Relaxed structures from a DFT study of Sn on Ru's site at the basal ⟨a⟩ edge dislocation in Ru (P63/mmc)

They can include metastable forms and reference structures, such as a clean host or a free molecule. Learned potentials proposed many of the starting structures, and made any amorphous part.

The defect in the dipole's cell (Ru743Sn), relaxed in PBEsol with the first 500 atoms held:
744
Lattice="41.8698 0 0 0.0729 25.5336 2.3305 0 0 9.3219" pbc="T T T"
Ru 9.901 5.577 0.554
Ru 15.733 1.311 0.733
Ru 7.262 1.406 0.698
Ru 10.095 1.443 0.69
Ru 12.938 1.419 0.696
Ru 16.022 5.474 0.738
Ru 13.245 5.621 0.669
Ru 26.88 0.746 0.822
Ru 29.653 0.678 0.839
Ru 24.102 0.865 0.804
Ru 21.319 1.009 0.784
Ru 18.534 1.159 0.763
Ru 26.981 4.971 0.786
Ru 24.264 5.072 0.781
Ru 21.541 5.201 0.775
Ru 18.815 5.339 0.767
Ru 8.628 3.496 1.405
Ru 11.547 3.532 1.365
Ru 31.076 15.544 1.428
Ru 28.512 15.559 1.446
Ru 20.036 3.173 1.536
Ru 17.249 3.324 1.504
Ru 14.428 3.473 1.461
Ru 25.691 7.139 1.548
Ru 28.376 7.061 1.546
Ru 28.44 11.312 1.517
Ru 25.809 11.398 1.529
Ru 23.187 11.537 1.545
Ru 25.926 15.669 1.498
Ru 23.345 15.846 1.531
Ru 28.304 2.821 1.577
Ru 25.554 2.906 1.566
Ru 22.799 3.031 1.552
Ru 23.013 7.254 1.551
Ru 20.35 7.39 1.56
Ru 17.712 7.539 1.58
Ru 15.136 7.723 1.636
Ru 20.576 11.691 1.563
Ru 17.971 11.848 1.583
Ru 15.368 11.998 1.605
Ru 7.533 12.089 1.621
Ru 10.146 12.115 1.636
Ru 12.755 12.094 1.623
Ru 20.738 16.004 1.55
Ru 18.112 16.15 1.561
Ru 4.835 16.262 1.568
Ru 7.493 16.35 1.574
Ru 15.468 16.273 1.569
Ru 10.153 16.38 1.577
Ru 12.812 16.356 1.575
Ru 12.62 7.874 1.74
Ru 10.159 7.818 1.769
Ru 11.422 5.6 2.842
Ru 8.68 5.588 2.918
Ru 28.592 17.646 2.932
Ru 31.086 17.719 2.886
Ru 33.555 17.657 2.933
Ru 8.665 1.425 3.028
Ru 11.523 1.447 3.008
Ru 14.332 1.374 3.049
Ru 28.467 13.443 3.032
Ru 26.085 17.808 3.018
Ru 36.075 17.835 3.034
Ru 25.491 0.802 3.143
Ru 22.711 0.936 3.125
Ru 19.927 1.083 3.104
Ru 17.135 1.235 3.081
Ru 28.34 4.937 3.118
Ru 25.622 5.018 3.114
Ru 22.904 5.135 3.109
Ru 20.179 5.269 3.102
Ru 17.424 5.408 3.087
Ru 14.637 5.551 3.055
Ru 28.409 9.181 3.082
Ru 25.753 9.265 3.088
Ru 23.11 9.389 3.096
Ru 20.483 9.535 3.108
Ru 17.877 9.694 3.126
Ru 25.853 13.541 3.052
Ru 23.251 13.691 3.074
Ru 20.646 13.848 3.094
Ru 18.035 14.002 3.112
Ru 15.413 14.139 3.127
Ru 7.516 14.218 3.138
Ru 12.781 14.225 3.141
Ru 10.149 14.255 3.145
Ru 23.505 17.998 3.076
Ru 38.666 18.003 3.083
Ru 20.871 18.149 3.099
Ru 41.309 18.143 3.099
Ru 2.106 18.274 3.105
Ru 18.208 18.285 3.106
Ru 4.784 18.389 3.108
Ru 15.529 18.399 3.109
Ru 7.47 18.469 3.11
Ru 10.157 18.503 3.111
Ru 12.845 18.476 3.11
Ru 23.964 22.217 3.147
Ru 21.185 22.365 3.122
Ru 1.918 22.499 3.104
Ru 18.419 22.509 3.104
Ru 4.67 22.621 3.091
Ru 15.664 22.633 3.09
Ru 7.418 22.709 3.08
Ru 10.166 22.745 3.076
Ru 12.916 22.717 3.08
Ru 28.269 0.706 3.165
Ru 15.295 9.866 3.158
Ru 7.577 9.971 3.202
Ru 10.145 9.992 3.228
Ru 12.716 9.982 3.209
Ru 26.804 22.048 3.212
Ru 35.439 22.073 3.187
Ru 29.651 22.044 3.258
Ru 32.563 22.01 3.283
Ru 10.095 3.496 3.707
Ru 12.965 3.523 3.729
Ru 15.847 3.402 3.819
Ru 7.219 3.535 3.766
Ru 29.798 15.538 3.765
Ru 32.359 15.541 3.765
Ru 27.219 15.601 3.803
Ru 24.638 15.758 3.849
Ru 6.004 24.78 3.836
Ru 14.339 24.794 3.835
Ru 8.776 24.852 3.818
Ru 11.563 24.857 3.816
Ru 26.929 2.857 3.902
Ru 24.178 2.965 3.89
Ru 21.42 3.101 3.875
Ru 18.645 3.248 3.851
Ru 27.032 7.095 3.877
Ru 24.351 7.192 3.88
Ru 21.679 7.32 3.885
Ru 19.028 7.463 3.896
Ru 16.419 7.627 3.931
Ru 27.124 11.348 3.852
Ru 24.496 11.463 3.868
Ru 21.881 11.614 3.884
Ru 19.273 11.769 3.903
Ru 16.671 11.926 3.925
Ru 14.065 12.057 3.946
Ru 22.046 15.927 3.871
Ru 19.427 16.079 3.886
Ru 3.511 16.205 3.895
Ru 16.792 16.215 3.895
Ru 6.163 16.311 3.901
Ru 14.141 16.321 3.902
Ru 8.823 16.374 3.906
Ru 11.482 16.376 3.906
Ru 25.163 20.055 3.914
Ru 37.018 20.067 3.911
Ru 22.414 20.2 3.89
Ru 39.795 20.197 3.889
Ru 0.649 20.329 3.881
Ru 19.677 20.339 3.882
Ru 3.369 20.455 3.876
Ru 16.955 20.466 3.876
Ru 6.086 20.557 3.871
Ru 8.803 20.618 3.868
Ru 11.521 20.618 3.868
Ru 14.239 20.567 3.871
Ru 25.485 24.225 3.919
Ru 22.684 24.381 3.895
Ru 19.899 24.53 3.872
Ru 17.116 24.674 3.852
Ru 13.884 7.835 4.021
Ru 8.841 12.116 3.961
Ru 11.449 12.112 3.962
Ru 34.244 19.921 3.964
Ru 28.156 19.956 4.011
Ru 28.278 24.123 3.964
Ru 31.118 24.094 3.968
Ru 8.9 7.882 4.086
Ru 11.399 7.853 4.086
Ru 30.942 19.965 4.109
Ru 10.269 5.571 5.209
Ru 29.826 17.681 5.232
Ru 32.326 17.655 5.23
Ru 13.051 5.58 5.301
Ru 27.34 17.704 5.299
Ru 34.816 17.721 5.333
Ru 21.319 1.009 5.445
Ru 18.533 1.158 5.423
Ru 15.732 1.314 5.398
Ru 7.263 1.408 5.362
Ru 10.099 1.441 5.35
Ru 12.938 1.415 5.354
Ru 26.981 4.971 5.446
Ru 24.264 5.072 5.442
Ru 21.542 5.2 5.436
Ru 18.805 5.34 5.428
Ru 16.055 5.485 5.403
Ru 27.08 9.217 5.416
Ru 24.429 9.324 5.422
Ru 21.794 9.461 5.431
Ru 19.177 9.613 5.447
Ru 29.773 13.424 5.356
Ru 27.157 13.481 5.372
Ru 24.552 13.614 5.393
Ru 21.949 13.77 5.415
Ru 19.341 13.926 5.434
Ru 24.804 17.913 5.388
Ru 37.364 17.922 5.394
Ru 22.193 18.076 5.422
Ru 39.986 18.074 5.423
Ru 0.77 18.21 5.434
Ru 19.542 18.219 5.433
Ru 3.444 18.335 5.437
Ru 16.87 18.346 5.438
Ru 6.126 18.435 5.439
Ru 14.188 18.442 5.44
Ru 8.813 18.493 5.441
Ru 11.502 18.498 5.441
Ru 0.54 22.431 5.442
Ru 19.799 22.439 5.442
Ru 3.295 22.563 5.428
Ru 17.041 22.574 5.428
Ru 6.044 22.671 5.416
Ru 8.793 22.734 5.408
Ru 11.54 22.739 5.406
Ru 14.29 22.681 5.415
Ru 26.879 0.745 5.482
Ru 29.655 0.68 5.501
Ru 24.102 0.865 5.465
Ru 16.585 9.782 5.469
Ru 14.003 9.938 5.516
Ru 16.725 14.076 5.45
Ru 6.198 14.183 5.463
Ru 8.833 14.246 5.474
Ru 14.098 14.19 5.466
Ru 11.465 14.251 5.474
Ru 25.371 22.137 5.498
Ru 36.843 22.145 5.501
Ru 22.573 22.291 5.466
Ru 8.864 9.995 5.552
Ru 11.425 9.997 5.553
Ru 28.251 22.013 5.587
Ru 31.119 22.04 5.611
Ru 33.997 21.997 5.553
Ru 8.654 3.524 6.037
Ru 11.563 3.492 6.06
Ru 14.411 3.491 6.104
Ru 31.078 15.544 6.089
Ru 28.507 15.555 6.109
Ru 10.173 24.868 6.145
Ru 28.303 2.821 6.237
Ru 25.555 2.905 6.227
Ru 22.8 3.03 6.213
Ru 20.034 3.174 6.195
Ru 17.253 3.323 6.17
Ru 25.691 7.139 6.209
Ru 28.375 7.061 6.207
Ru 23.013 7.254 6.212
Ru 20.35 7.39 6.219
Ru 17.717 7.541 6.242
Ru 28.44 11.312 6.177
Ru 25.809 11.4 6.19
Ru 23.187 11.538 6.206
Ru 20.576 11.691 6.224
Ru 17.971 11.849 6.244
Ru 25.928 15.674 6.16
Ru 23.345 15.846 6.192
Ru 20.739 16.005 6.21
Ru 18.112 16.15 6.222
Ru 4.835 16.262 6.229
Ru 7.493 16.349 6.235
Ru 15.468 16.273 6.23
Ru 10.152 16.38 6.238
Ru 12.812 16.356 6.235
Ru 23.795 20.131 6.23
Ru 38.414 20.13 6.224
Ru 21.04 20.27 6.215
Ru 41.158 20.264 6.215
Ru 2.01 20.394 6.209
Ru 18.316 20.404 6.209
Ru 4.727 20.509 6.204
Ru 15.597 20.52 6.204
Ru 7.445 20.594 6.2
Ru 10.162 20.626 6.198
Ru 12.879 20.6 6.2
Ru 24.083 24.305 6.236
Ru 21.291 24.456 6.213
Ru 18.507 24.604 6.193
Ru 4.617 24.726 6.174
Ru 15.727 24.736 6.174
Ru 7.388 24.823 6.159
Ru 12.949 24.831 6.153
Ru 15.139 7.734 6.302
Ru 15.369 11.998 6.266
Ru 7.533 12.088 6.28
Ru 10.145 12.115 6.297
Ru 12.755 12.094 6.286
Ru 26.579 19.988 6.261
Ru 35.618 19.996 6.271
Ru 29.694 24.09 6.309
Ru 32.552 24.109 6.29
Ru 26.886 24.164 6.268
Ru 10.139 7.82 6.431
Ru 12.633 7.89 6.387
Ru 32.526 19.946 6.404
Ru 29.79 19.934 6.478
Ru 8.727 5.606 7.514
Ru 31.066 17.72 7.548
Ru 11.46 5.591 7.553
Ru 33.562 17.645 7.607
Ru 28.604 17.662 7.579
Ru 17.135 1.237 7.741
Ru 8.673 1.441 7.674
Ru 11.529 1.432 7.689
Ru 14.325 1.382 7.705
Ru 14.614 5.551 7.693
Ru 28.409 9.181 7.743
Ru 25.753 9.266 7.749
Ru 28.466 13.443 7.695
Ru 25.854 13.541 7.713
Ru 23.251 13.691 7.735
Ru 26.087 17.817 7.684
Ru 36.074 17.832 7.694
Ru 23.509 18.001 7.739
Ru 38.669 18.001 7.742
Ru 7.418 22.709 7.742
Ru 10.167 22.744 7.737
Ru 12.915 22.716 7.74
Ru 28.265 0.705 7.822
Ru 25.493 0.8 7.807
Ru 22.712 0.935 7.785
Ru 19.926 1.083 7.765
Ru 28.34 4.937 7.779
Ru 25.622 5.018 7.775
Ru 22.904 5.135 7.77
Ru 20.178 5.269 7.763
Ru 17.427 5.41 7.752
Ru 23.109 9.389 7.757
Ru 20.483 9.535 7.768
Ru 17.878 9.694 7.788
Ru 15.296 9.871 7.82
Ru 20.646 13.849 7.755
Ru 18.035 14.002 7.772
Ru 15.413 14.14 7.789
Ru 7.516 14.219 7.8
Ru 12.781 14.225 7.801
Ru 10.149 14.255 7.806
Ru 20.871 18.149 7.758
Ru 41.309 18.143 7.761
Ru 2.105 18.275 7.767
Ru 18.207 18.285 7.767
Ru 4.785 18.389 7.769
Ru 15.53 18.399 7.77
Ru 7.469 18.47 7.771
Ru 10.158 18.503 7.772
Ru 12.845 18.476 7.771
Ru 23.968 22.215 7.813
Ru 21.182 22.366 7.782
Ru 1.919 22.499 7.765
Ru 18.419 22.508 7.765
Ru 4.671 22.622 7.751
Ru 15.664 22.633 7.752
Ru 7.572 9.978 7.861
Ru 10.147 9.992 7.889
Ru 12.711 9.979 7.872
Ru 32.588 22.04 7.914
Ru 26.789 22.065 7.855
Ru 35.429 22.061 7.863
Ru 29.669 22.006 7.952
Ru 7.233 3.523 8.403
Ru 10.09 3.501 8.373
Ru 12.978 3.547 8.415
Ru 29.799 15.545 8.422
Ru 32.359 15.534 8.429
Ru 21.419 3.101 8.536
Ru 18.647 3.249 8.515
Ru 15.836 3.402 8.469
Ru 27.032 7.094 8.539
Ru 24.351 7.193 8.541
Ru 21.679 7.32 8.545
Ru 27.124 11.346 8.514
Ru 24.496 11.464 8.529
Ru 21.881 11.613 8.545
Ru 27.218 15.601 8.463
Ru 24.641 15.761 8.508
Ru 22.045 15.927 8.533
Ru 19.428 16.078 8.547
Ru 39.789 20.197 8.549
Ru 0.649 20.33 8.542
Ru 19.678 20.338 8.543
Ru 3.37 20.455 8.537
Ru 16.956 20.466 8.537
Ru 6.086 20.557 8.532
Ru 8.803 20.615 8.529
Ru 11.521 20.622 8.529
Ru 14.238 20.566 8.532
Ru 19.899 24.531 8.533
Ru 17.116 24.675 8.513
Ru 6.003 24.781 8.498
Ru 8.778 24.85 8.479
Ru 14.338 24.793 8.495
Ru 11.565 24.858 8.479
Ru 26.929 2.857 8.563
Ru 24.178 2.964 8.551
Ru 19.03 7.463 8.559
Ru 16.42 7.631 8.595
Ru 19.273 11.769 8.564
Ru 16.671 11.928 8.587
Ru 8.841 12.112 8.62
Ru 11.449 12.118 8.625
Ru 14.064 12.053 8.607
Ru 3.511 16.204 8.556
Ru 16.792 16.216 8.557
Ru 6.163 16.312 8.562
Ru 14.141 16.32 8.564
Ru 8.823 16.373 8.567
Ru 11.483 16.377 8.567
Ru 27.972 19.916 8.646
Ru 34.109 19.956 8.64
Ru 25.195 20.064 8.578
Ru 37.046 20.061 8.569
Ru 22.405 20.2 8.551
Ru 28.279 24.119 8.621
Ru 31.122 24.092 8.628
Ru 25.484 24.228 8.584
Ru 22.684 24.38 8.554
Ru 13.888 7.837 8.66
Ru 8.905 7.877 8.739
Ru 11.405 7.865 8.753
Ru 31.312 19.96 8.766
Ru 29.821 17.669 9.887
Ru 32.321 17.66 9.899
Ru 29.773 13.418 10.015
Ru 27.158 13.485 10.033
Ru 27.336 17.702 9.981
Ru 34.813 17.72 9.978
Ru 24.803 17.91 10.046
Ru 27.08 9.218 10.076
Ru 24.429 9.323 10.083
Ru 21.794 9.461 10.093
Ru 19.177 9.613 10.107
Ru 16.581 9.779 10.133
Ru 24.551 13.611 10.053
Ru 21.949 13.771 10.076
Ru 19.341 13.926 10.095
Ru 16.725 14.075 10.112
Ru 6.198 14.181 10.124
Ru 8.833 14.248 10.134
Ru 11.465 14.249 10.136
Ru 14.098 14.192 10.126
Ru 37.364 17.924 10.055
Ru 22.192 18.076 10.081
Ru 39.985 18.074 10.086
Ru 0.77 18.21 10.094
Ru 19.542 18.219 10.095
Ru 3.444 18.335 10.098
Ru 16.87 18.346 10.099
Ru 6.126 18.434 10.101
Ru 14.188 18.444 10.101
Ru 8.813 18.495 10.102
Ru 11.502 18.497 10.102
Ru 22.571 22.291 10.124
Ru 0.54 22.431 10.102
Ru 19.8 22.439 10.104
Ru 3.295 22.563 10.089
Ru 17.041 22.575 10.089
Ru 6.044 22.671 10.077
Ru 8.793 22.735 10.068
Ru 11.541 22.739 10.069
Ru 14.289 22.68 10.076
Ru 14.004 9.938 10.177
Ru 8.863 10.001 10.21
Ru 11.424 9.991 10.218
Ru 28.238 21.991 10.223
Ru 33.982 22.011 10.238
Ru 25.381 22.137 10.17
Ru 36.852 22.145 10.153
Ru 31.124 22.035 10.268
Ru 4.617 24.724 10.837
Ru 15.725 24.739 10.833
Ru 7.392 24.823 10.816
Ru 12.953 24.833 10.817
Ru 10.167 24.869 10.807
Ru 26.602 19.988 10.945
Ru 35.639 19.993 10.914
Ru 23.791 20.129 10.887
Ru 38.411 20.131 10.888
Ru 21.041 20.27 10.877
Ru 41.159 20.264 10.876
Ru 2.01 20.394 10.87
Ru 18.316 20.404 10.87
Ru 4.728 20.509 10.865
Ru 15.597 20.52 10.865
Ru 7.445 20.593 10.861
Ru 10.162 20.626 10.859
Ru 12.88 20.6 10.861
Ru 26.892 24.157 10.934
Ru 24.082 24.303 10.898
Ru 21.292 24.456 10.874
Ru 18.506 24.604 10.854
Ru 29.687 24.105 10.951
Ru 32.544 24.093 10.967
Ru 29.75 19.946 11.086
Ru 32.478 19.928 11.131
Ru 4.473 1.298 0.74
Ru 4.177 5.471 0.748
Ru 7.106 5.578 0.681
Ru 32.438 0.683 0.838
Ru 35.211 0.747 0.819
Ru 37.987 0.86 0.804
Ru 40.77 1.001 0.786
Ru 1.681 1.146 0.763
Ru 29.697 4.915 0.788
Ru 32.412 4.919 0.787
Ru 35.129 4.973 0.783
Ru 37.843 5.063 0.784
Ru 40.577 5.189 0.779
Ru 1.435 5.333 0.765
Ru 0.197 3.164 1.537
Ru 2.967 3.311 1.513
Ru 5.79 3.47 1.456
Ru 31.061 7.032 1.545
Ru 33.743 7.064 1.546
Ru 39.115 7.256 1.546
Ru 31.071 11.28 1.511
Ru 33.703 11.316 1.517
Ru 36.334 11.411 1.53
Ru 38.962 11.546 1.546
Ru 33.649 15.556 1.456
Ru 36.23 15.686 1.504
Ru 38.817 15.855 1.535
Ru 41.43 16 1.55
Ru 31.049 2.79 1.58
Ru 33.797 2.824 1.575
Ru 36.541 2.903 1.565
Ru 39.299 3.028 1.554
Ru 36.442 7.144 1.552
Ru 41.775 7.389 1.559
Ru 2.559 7.531 1.576
Ru 5.152 7.699 1.621
Ru 41.581 11.694 1.559
Ru 2.318 11.838 1.58
Ru 4.922 11.984 1.602
Ru 2.191 16.14 1.56
Ru 7.664 7.888 1.709
Ru 5.601 5.536 3.047
Ru 31.077 13.42 3.021
Ru 33.687 13.447 3.036
Ru 36.597 0.798 3.142
Ru 39.379 0.934 3.122
Ru 0.291 1.071 3.103
Ru 3.074 1.221 3.083
Ru 5.877 1.365 3.051
Ru 31.055 4.909 3.119
Ru 33.771 4.94 3.116
Ru 36.485 5.012 3.11
Ru 39.209 5.131 3.111
Ru 0.07 5.26 3.099
Ru 2.807 5.401 3.093
Ru 31.067 9.157 3.079
Ru 33.726 9.185 3.081
Ru 36.381 9.279 3.085
Ru 39.031 9.396 3.096
Ru 41.666 9.542 3.103
Ru 2.407 9.683 3.121
Ru 36.299 13.556 3.051
Ru 38.904 13.694 3.077
Ru 41.516 13.852 3.093
Ru 2.26 13.993 3.11
Ru 4.884 14.128 3.126
Ru 38.25 22.214 3.148
Ru 41.03 22.36 3.12
Ru 31.044 0.667 3.172
Ru 33.827 0.708 3.158
Ru 4.993 9.85 3.15
Ru 4.376 3.386 3.817
Ru 37.752 7.195 3.827
Ru 40.472 7.322 3.831
Ru 29.756 11.286 3.843
Ru 32.387 11.289 3.843
Ru 34.941 15.612 3.811
Ru 29.677 2.797 3.911
Ru 32.424 2.799 3.909
Ru 35.169 2.858 3.901
Ru 37.919 2.947 3.877
Ru 40.683 3.081 3.862
Ru 1.578 3.238 3.857
Ru 29.718 7.038 3.876
Ru 32.402 7.041 3.875
Ru 35.093 7.098 3.88
Ru 1.237 7.458 3.897
Ru 3.862 7.609 3.921
Ru 35.02 11.353 3.854
Ru 37.651 11.49 3.856
Ru 40.274 11.634 3.873
Ru 1.016 11.765 3.9
Ru 3.619 11.915 3.922
Ru 6.226 12.044 3.942
Ru 37.519 15.779 3.851
Ru 40.12 15.933 3.873
Ru 0.874 16.075 3.886
Ru 36.745 24.233 3.919
Ru 39.541 24.376 3.893
Ru 0.452 24.521 3.873
Ru 3.23 24.662 3.854
Ru 6.408 7.811 3.983
Ru 33.952 24.123 3.956
Ru 40.771 1.001 5.444
Ru 1.684 1.144 5.425
Ru 4.474 1.294 5.398
Ru 29.698 4.918 5.449
Ru 32.409 4.917 5.449
Ru 35.124 4.964 5.445
Ru 37.82 5.004 5.426
Ru 40.606 5.135 5.421
Ru 1.435 5.327 5.428
Ru 4.208 5.465 5.407
Ru 6.976 5.612 5.356
Ru 29.737 9.161 5.411
Ru 32.392 9.16 5.411
Ru 35.051 9.23 5.415
Ru 37.686 9.399 5.405
Ru 40.374 9.539 5.412
Ru 1.109 9.614 5.444
Ru 32.379 13.42 5.355
Ru 34.993 13.496 5.375
Ru 37.602 13.625 5.394
Ru 40.211 13.779 5.415
Ru 0.954 13.924 5.433
Ru 3.571 14.063 5.448
Ru 32.44 0.68 5.499
Ru 35.208 0.745 5.481
Ru 37.987 0.862 5.463
Ru 3.709 9.762 5.465
Ru 6.282 9.925 5.505
Ru 39.645 22.289 5.46
Ru 5.782 3.459 6.131
Ru 33.644 15.563 6.114
Ru 31.05 2.79 6.241
Ru 33.794 2.821 6.237
Ru 36.532 2.89 6.231
Ru 39.3 3.032 6.213
Ru 0.207 3.152 6.202
Ru 2.974 3.311 6.17
Ru 31.059 7.032 6.207
Ru 33.754 7.065 6.204
Ru 36.376 7.137 6.215
Sn 39.113 7.254 6.213
Ru 41.838 7.39 6.227
Ru 2.556 7.53 6.229
Ru 31.07 11.28 6.172
Ru 33.7 11.319 6.178
Ru 36.327 11.423 6.193
Ru 38.961 11.54 6.205
Ru 41.587 11.707 6.224
Ru 2.321 11.841 6.24
Ru 36.23 15.688 6.166
Ru 38.817 15.84 6.194
Ru 41.43 16.004 6.212
Ru 2.191 16.14 6.222
Ru 38.146 24.301 6.234
Ru 40.931 24.447 6.213
Ru 1.842 24.59 6.194
Ru 5.152 7.696 6.281
Ru 4.923 11.985 6.263
Ru 35.339 24.162 6.267
Ru 7.672 7.877 6.382
Ru 3.075 1.221 7.744
Ru 5.873 1.362 7.714
Ru 5.579 5.539 7.725
Ru 31.067 9.156 7.739
Ru 33.726 9.187 7.743
Ru 36.386 9.273 7.748
Ru 31.075 13.421 7.682
Ru 33.687 13.447 7.696
Ru 36.3 13.547 7.715
Ru 38.905 13.702 7.738
Ru 31.049 0.666 7.833
Ru 33.824 0.709 7.824
Ru 36.598 0.805 7.802
Ru 39.379 0.932 7.786
Ru 0.289 1.077 7.765
Ru 31.056 4.91 7.779
Ru 33.771 4.937 7.779
Ru 36.489 5.016 7.775
Ru 39.212 5.07 7.804
Ru 0.062 5.263 7.765
Ru 2.812 5.399 7.753
Ru 39.029 9.467 7.787
Ru 41.663 9.535 7.767
Ru 2.408 9.687 7.783
Ru 4.993 9.847 7.811
Ru 41.514 13.843 7.756
Ru 2.26 13.993 7.772
Ru 4.884 14.128 7.787
Ru 38.255 22.217 7.805
Ru 41.028 22.356 7.781
Ru 40.691 3.082 8.543
Ru 1.577 3.24 8.515
Ru 4.369 3.387 8.487
Ru 29.718 7.039 8.538
Ru 32.402 7.04 8.537
Ru 35.089 7.099 8.536
Ru 1.243 7.458 8.549
Ru 29.756 11.287 8.504
Ru 32.386 11.287 8.504
Ru 35.022 11.352 8.512
Ru 37.644 11.489 8.537
Ru 40.279 11.633 8.548
Ru 34.939 15.611 8.471
Ru 37.521 15.774 8.513
Ru 40.12 15.932 8.534
Ru 0.873 16.071 8.547
Ru 0.451 24.517 8.534
Ru 3.231 24.661 8.516
Ru 29.677 2.797 8.57
Ru 32.422 2.799 8.571
Ru 35.172 2.86 8.561
Ru 37.911 2.949 8.557
Ru 37.738 7.193 8.584
Ru 40.488 7.325 8.59
Ru 3.862 7.608 8.584
Ru 1.014 11.763 8.56
Ru 3.62 11.913 8.582
Ru 6.225 12.047 8.604
Ru 33.954 24.125 8.621
Ru 36.746 24.227 8.578
Ru 39.542 24.387 8.554
Ru 6.412 7.811 8.658
Ru 32.379 13.423 10.019
Ru 34.996 13.488 10.035
Ru 29.737 9.16 10.072
Ru 32.395 9.162 10.071
Ru 35.054 9.223 10.073
Ru 37.706 9.339 10.084
Ru 40.353 9.474 10.093
Ru 1.106 9.608 10.101
Ru 3.704 9.763 10.125
Ru 37.603 13.628 10.058
Ru 40.211 13.778 10.079
Ru 0.953 13.921 10.094
Ru 3.571 14.063 10.11
Ru 39.642 22.287 10.123
Ru 6.284 9.923 10.167
Ru 35.345 24.166 10.925
Ru 38.145 24.302 10.895
Ru 40.932 24.446 10.874
Ru 1.841 24.592 10.854
